Relaxed structures: Fm-3m Au(110) on P-4m2 Si3Ge(112) [diamond structure (110)]

11 cells of Au(110) on 3 of Si3Ge(112), with [3-3-2] along [20-1]; the film is strained by −1.5% and −1.7% in the plane and +2.7% along its normal. The learned potential PET-MAD placed the film on the substrate, for up to three pairs of terminations. DFT then relaxed up to 6 Å on each side of the interface, with the rest of the substrate held and the rest of the film rigid, and the same atoms of each slab alone.

The interface (Au88Ge36H12Si108), relaxed in r2SCAN+rVV10:
244
Lattice="5.4703 7.7543 0 -10.9406 7.7543 0 0 0 48" pbc="T T F"
H -1.89 1.839 6.598
H -4.942 3.796 6.583
H 0.528 3.796 6.583
H -7.316 5.804 6.567
H -1.846 5.804 6.567
H 3.625 5.804 6.567
H -10.456 7.722 6.61
H -4.986 7.722 6.61
H 0.485 7.722 6.61
H -7.36 9.593 6.598
H -1.89 9.593 6.598
H -4.942 11.55 6.583
Si -4.063 3.798 7.791
Si 1.407 3.798 7.791
Ge -2.754 5.775 7.807
Ge 2.717 5.775 7.807
Si -9.588 7.719 7.826
Si -4.117 7.719 7.826
Si 1.353 7.719 7.826
Si -8.218 9.62 7.824
Si -2.747 9.62 7.824
Si 2.723 9.62 7.824
Si -4.063 11.552 7.791
Ge -2.753 13.53 7.807
Si -1.355 1.853 9.711
Ge 0.006 3.818 9.719
Si -6.844 5.774 9.746
Si -1.374 5.774 9.746
Si -5.474 7.686 9.738
Si -0.004 7.686 9.738
Si -6.826 9.607 9.711
Si -1.355 9.607 9.711
Ge -5.465 11.573 9.719
Ge 0.006 11.573 9.719
Si -6.844 13.529 9.746
Si -5.474 15.441 9.738
Si -9.567 7.663 11.643
Si -4.097 7.663 11.643
Si 1.374 7.663 11.643
Si -4.105 3.836 11.686
Si 1.366 3.836 11.686
Si -2.733 5.747 11.667
Si 2.737 5.747 11.667
Ge -8.206 9.629 11.662
Ge -2.736 9.629 11.662
Ge 2.735 9.629 11.662
Si -4.105 11.59 11.686
Si -2.733 13.502 11.667
Si -1.368 1.885 13.618
Si 0 3.805 13.599
Si -6.838 5.724 13.58
Si -1.368 5.724 13.58
Ge -5.47 7.682 13.599
Ge 0 7.682 13.599
Si -6.838 9.64 13.618
Si -1.368 9.64 13.618
Si -5.47 11.559 13.599
Si 0 11.559 13.599
Si -6.838 13.478 13.58
Ge -5.47 15.436 13.599
Si -4.103 3.794 15.519
Si 1.368 3.794 15.519
Ge -2.735 5.752 15.538
Ge 2.735 5.752 15.538
Si -8.205 9.629 15.538
Si -2.735 9.629 15.538
Si 2.735 9.629 15.538
Si -4.103 11.549 15.519
Ge -2.735 13.507 15.538
Si -9.573 7.71 15.557
Si -4.103 7.71 15.557
Si 1.368 7.71 15.557
Si -1.368 1.865 17.457
Ge 0 3.823 17.476
Si -6.838 5.781 17.496
Si -1.368 5.781 17.496
Si -5.47 7.7 17.476
Si 0 7.7 17.476
Si -6.838 9.619 17.457
Si -1.368 9.619 17.457
Ge -5.47 11.577 17.476
Ge 0 11.577 17.476
Si -6.838 13.535 17.496
Si -5.47 15.454 17.476
Si -4.103 3.851 19.434
Si 1.368 3.851 19.434
Si -2.735 5.77 19.415
Si 2.735 5.77 19.415
Si -9.573 7.69 19.396
Si -4.103 7.69 19.396
Si 1.368 7.69 19.396
Ge -8.205 9.648 19.415
Ge -2.735 9.648 19.415
Ge 2.735 9.648 19.415
Si -4.103 11.605 19.434
Si -2.735 13.525 19.415
Si -6.838 5.76 21.334
Si -1.368 5.76 21.334
Si -6.838 13.514 21.334
Si -1.368 1.922 21.373
Si 0 3.841 21.354
Ge -5.47 7.718 21.354
Ge 0 7.718 21.354
Si -6.838 9.676 21.373
Si -1.368 9.676 21.373
Si -5.47 11.595 21.354
Si 0 11.595 21.354
Ge -5.47 15.472 21.354
Si -4.103 3.831 23.273
Si 1.368 3.831 23.273
Ge -2.735 5.788 23.292
Ge 2.735 5.789 23.292
Si -9.573 7.746 23.311
Si -4.103 7.746 23.311
Si 1.368 7.746 23.311
Si -8.205 9.666 23.292
Si -2.735 9.666 23.292
Si 2.735 9.666 23.292
Si -4.103 11.585 23.273
Ge -2.735 13.543 23.292
Si -6.795 5.784 25.213
Si -5.514 7.744 25.189
Si 0.005 7.695 25.24
Si 5.449 7.755 25.227
Si -1.359 9.613 25.198
Si -6.857 9.679 25.22
Ge -5.49 11.625 25.206
Ge 0.011 11.559 25.233
Si -1.4 1.909 25.262
Ge 0.042 3.827 25.293
Si -1.354 5.764 25.253
Si 4.089 5.825 25.267
Si -9.458 7.728 27.028
Si -8.15 5.797 27.102
Si -2.847 5.754 27.068
Si -4.157 7.68 27.074
Ge -2.794 9.633 27.092
Si -4.055 11.654 27.093
Si 2.776 5.803 27.241
Si 1.337 7.671 27.198
Si -4.19 3.831 27.263
Si 1.391 3.891 27.321
Ge 2.704 9.635 27.27
Ge -8.12 9.698 27.264
Ge -0.274 7.691 28.969
Si -6.627 13.574 29.042
Si -1.14 1.785 29.058
Si -0.229 3.984 29.065
Si -5.234 11.637 29.12
Si -0.219 11.595 29.14
Si -7.024 5.799 29.186
Si -1.771 5.818 29.153
Ge -5.364 7.607 29.153
Ge -10.507 7.659 29.171
Si -6.579 9.691 29.155
Si -1.609 9.682 29.164
Au 3.522 7.804 30.616
Au -3.604 6.402 30.68
Au -8.556 7.041 30.726
Au -3.424 12.008 30.694
Au -3.332 9.234 30.794
Au 0.227 5.621 30.915
Au -4.437 3.67 31.128
Au 0.651 8.477 31.128
Au -7.273 12.656 31.147
Au -0.624 2.834 31.243
Au -7.759 9.761 31.178
Au -6.575 5.374 32.072
Au -5.61 8.005 32.089
Au -1.302 10.3 32.426
Au -5.358 10.843 32.437
Au -1.7 7.464 32.518
Au 1.581 3.806 32.637
Au -2.301 4.724 32.571
Au -9.924 8.683 32.558
Au 2.659 9.599 32.628
Au -4.969 13.684 32.566
Au 2.115 6.658 32.698
Au -4.174 6.382 33.874
Au -8.001 7.019 33.855
Au -3.593 9.156 33.883
Au -3.084 11.972 33.892
Au -4.641 3.617 33.982
Au -7.542 9.781 33.998
Au -0.619 2.811 34.101
Au -0.125 5.657 34.088
Au 4.333 7.724 34.06
Au 0.392 8.537 34.059
Au -7.077 12.596 34.07
Au -6.357 5.303 35.439
Au -5.826 8.086 35.437
Au 1.629 3.84 35.533
Au -2.399 4.619 35.491
Au 2.116 6.691 35.539
Au -1.905 7.436 35.467
Au -9.789 8.758 35.485
Au 2.603 9.541 35.527
Au -1.397 10.251 35.461
Au -5.292 10.88 35.463
Au -4.804 13.709 35.476
Au -0.619 2.814 36.967
Au -4.598 3.519 36.967
Au -0.122 5.634 36.967
Au -4.101 6.339 36.967
Au -8.079 7.043 36.967
Au 4.353 7.748 36.967
Au 0.375 8.453 36.967
Au -3.603 9.158 36.967
Au -7.582 9.863 36.967
Au -3.106 11.978 36.967
Au -7.084 12.683 36.967
Au 1.618 3.873 38.436
Au -2.36 4.578 38.436
Au -6.338 5.283 38.436
Au 2.116 6.693 38.436
Au -1.863 7.398 38.436
Au -5.841 8.103 38.436
Au -9.819 8.808 38.436
Au 2.613 9.513 38.436
Au -1.366 10.218 38.436
Au -5.344 10.923 38.436
Au -4.847 13.742 38.436
Au -0.618 2.813 40.024
Au -4.596 3.518 40.024
Au -0.121 5.633 40.024
Au -4.099 6.337 40.024
Au -8.078 7.042 40.024
Au 4.355 7.747 40.024
Au 0.377 8.452 40.024
Au -3.602 9.157 40.024
Au -7.58 9.862 40.024
Au -3.105 11.977 40.024
Au -7.083 12.682 40.024
Au 1.622 3.869 41.361
Au -2.356 4.574 41.361
Au -6.335 5.279 41.361
Au 2.119 6.688 41.361
Au -1.859 7.393 41.361
Au -5.837 8.098 41.361
Au -9.816 8.803 41.361
Au 2.617 9.508 41.361
Au -1.362 10.213 41.361
Au -5.34 10.918 41.361
Au -4.843 13.738 41.361

The strained slab of Fm-3m Au(110) alone (Au88), relaxed in r2SCAN+rVV10:
88
Lattice="5.4703 7.7543 0 -10.9406 7.7543 0 0 0 24" pbc="T T F"
Au -0.621 2.815 6.891
Au -4.599 3.52 6.891
Au -0.124 5.634 6.891
Au -4.102 6.339 6.891
Au -8.081 7.044 6.891
Au 4.352 7.749 6.891
Au 0.374 8.454 6.891
Au -3.605 9.159 6.891
Au -7.583 9.864 6.891
Au -3.107 11.979 6.891
Au -7.086 12.684 6.891
Au 1.617 3.872 8.213
Au -2.362 4.577 8.213
Au -6.34 5.282 8.213
Au 2.114 6.692 8.213
Au -1.864 7.397 8.213
Au -5.843 8.102 8.213
Au -9.821 8.807 8.213
Au 2.611 9.512 8.213
Au -1.367 10.217 8.213
Au -5.345 10.921 8.213
Au -4.848 13.741 8.213
Au -0.622 2.815 9.801
Au -4.6 3.52 9.801
Au -0.124 5.635 9.801
Au -4.103 6.34 9.801
Au -8.081 7.044 9.801
Au 4.351 7.749 9.801
Au 0.373 8.454 9.801
Au -3.606 9.159 9.801
Au -7.584 9.864 9.801
Au -3.108 11.979 9.801
Au -7.087 12.684 9.801
Au 1.616 3.873 11.241
Au -2.363 4.577 11.241
Au -6.341 5.282 11.241
Au 2.113 6.692 11.241
Au -1.865 7.397 11.241
Au -5.844 8.102 11.241
Au -9.822 8.807 11.241
Au 2.61 9.512 11.241
Au -1.368 10.217 11.241
Au -5.346 10.922 11.241
Au -4.849 13.742 11.241
Au -0.622 2.815 12.759
Au -4.601 3.52 12.759
Au -0.125 5.635 12.759
Au -4.103 6.34 12.759
Au -8.082 7.045 12.759
Au 4.351 7.75 12.759
Au 0.372 8.455 12.759
Au -3.606 9.16 12.759
Au -7.585 9.865 12.759
Au -3.109 11.98 12.759
Au -7.087 12.684 12.759
Au 1.615 3.875 14.228
Au -2.363 4.58 14.228
Au -6.341 5.285 14.228
Au 2.113 6.695 14.228
Au -1.866 7.399 14.228
Au -5.844 8.104 14.228
Au -9.822 8.809 14.228
Au 2.61 9.514 14.228
Au -1.368 10.219 14.228
Au -5.347 10.924 14.228
Au -4.849 13.744 14.228
Au -0.621 2.814 15.817
Au -4.599 3.519 15.817
Au -0.124 5.634 15.817
Au -4.102 6.339 15.817
Au -8.08 7.044 15.817
Au 4.352 7.749 15.817
Au 0.374 8.454 15.817
Au -3.605 9.159 15.817
Au -7.583 9.864 15.817
Au -3.107 11.978 15.817
Au -7.086 12.683 15.817
Au 1.619 3.87 17.153
Au -2.359 4.575 17.153
Au -6.338 5.28 17.153
Au 2.117 6.69 17.153
Au -1.862 7.395 17.153
Au -5.84 8.1 17.153
Au -9.819 8.805 17.153
Au 2.614 9.51 17.153
Au -1.365 10.215 17.153
Au -5.343 10.919 17.153
Au -4.846 13.739 17.153
